Relaxed point defects in Zr3N (R-3c)

Each is one defect in a periodic cell, named by the atoms that it adds and removes. Nearby atoms may have rearranged, and its site needn't be the most stable one. Unless it was free, the lattice is the bulk crystal's, which may come from another functional.

Y in place of one Zr atom (N12YZr35), relaxed in r2SCAN:
48
Lattice="2.836 8.1868 -5.2393 8.5079 1.6374 5.2393 8.5079 -1.6374 -5.2393" pbc="T T T"
Zr 9.522 6.476 -9.155
N 8.515 4.918 -7.857
Zr 10.493 1.639 -6.542
Zr 10.335 4.796 -6.541
Zr 7.647 6.551 -6.546
Y 13.252 6.552 -6.547
N 11.36 3.275 -5.235
N 8.517 8.186 -5.236
Zr 9.358 0.025 -3.967
Zr 6.559 4.892 -3.958
Zr 3.836 6.602 -3.95
Zr 6.663 1.717 -3.928
Zr 12.324 1.694 -3.921
Zr 3.832 3.2 -3.933
Zr 9.496 3.205 -3.928
Zr 15.159 3.212 -3.934
Zr 12.194 4.889 -3.885
Zr 9.524 6.632 -3.939
Zr 15.188 6.649 -3.912
Zr 6.68 8.094 -3.945
Zr 12.344 8.14 -3.905
N 5.704 6.5 -2.661
N 2.836 1.647 -2.61
N 8.522 1.643 -2.617
N 14.182 1.634 -2.621
N 11.349 6.562 -2.612
Zr 1.851 0.081 -1.301
Zr 7.5 0.121 -1.314
Zr 13.2 0.104 -1.287
Zr 4.685 1.573 -1.301
Zr 10.369 1.604 -1.29
Zr 16.028 1.562 -1.313
Zr 7.665 3.281 -1.304
Zr 13.33 3.275 -1.316
Zr 4.696 4.953 -1.323
Zr 10.357 4.995 -1.302
Zr 16.031 4.976 -1.32
Zr 7.526 6.45 -1.328
Zr 13.197 6.473 -1.317
Zr 10.48 8.191 -1.308
N 11.374 0.055 0.045
N 8.507 4.922 0.005
N 14.182 4.907 -0.009
N 11.347 9.818 -0.005
Zr 6.534 1.644 1.311
Zr 12.23 1.665 1.341
Zr 9.502 3.366 1.317
Zr 9.37 6.551 1.309

Y in place of one N atom (N11YZr36), relaxed in r2SCAN:
48
Lattice="2.836 8.1868 -5.2393 8.5079 1.6374 5.2393 8.5079 -1.6374 -5.2393" pbc="T T T"
Zr 9.133 6.631 -8.978
Zr 10.354 4.819 -6.577
Zr 13.338 6.548 -6.551
Zr 10.512 1.584 -6.523
Zr 7.659 6.561 -6.509
N 11.351 3.316 -5.254
N 5.672 3.275 -5.239
N 8.565 8.178 -5.235
Zr 6.763 1.669 -3.996
Zr 15.146 3.239 -3.987
Zr 9.484 6.578 -3.979
Zr 12.332 1.768 -3.924
Zr 3.887 3.158 -3.91
Zr 9.517 3.25 -3.947
Zr 6.558 4.85 -3.928
Zr 12.199 4.941 -3.932
Zr 15.083 6.645 -3.922
Zr 6.638 8.064 -3.943
Zr 12.293 8.115 -3.913
Zr 9.72 0.228 -3.717
Zr 3.867 6.223 -3.705
N 2.886 1.673 -2.628
N 8.514 1.679 -2.6
N 14.126 1.661 -2.648
N 5.726 6.526 -2.592
N 11.338 6.508 -2.64
N 16.965 6.514 -2.611
Zr 2.211 -0.081 -1.5
Zr 15.985 1.963 -1.534
Zr 10.132 7.959 -1.522
Zr 7.559 0.072 -1.326
Zr 13.214 0.123 -1.296
Zr 4.769 1.542 -1.318
Zr 10.368 1.609 -1.26
Zr 7.653 3.246 -1.307
Zr 13.294 3.337 -1.311
Zr 4.706 4.948 -1.252
Zr 10.335 4.937 -1.292
Zr 15.965 5.029 -1.33
Zr 7.519 6.419 -1.315
Zr 13.089 6.518 -1.243
Y 0 0 0
N 11.287 0.009 -0.005
N 8.501 4.871 0.014
Zr 6.514 1.639 1.312
Zr 12.193 1.625 1.27
Zr 9.498 3.367 1.338
Zr 9.34 6.603 1.284
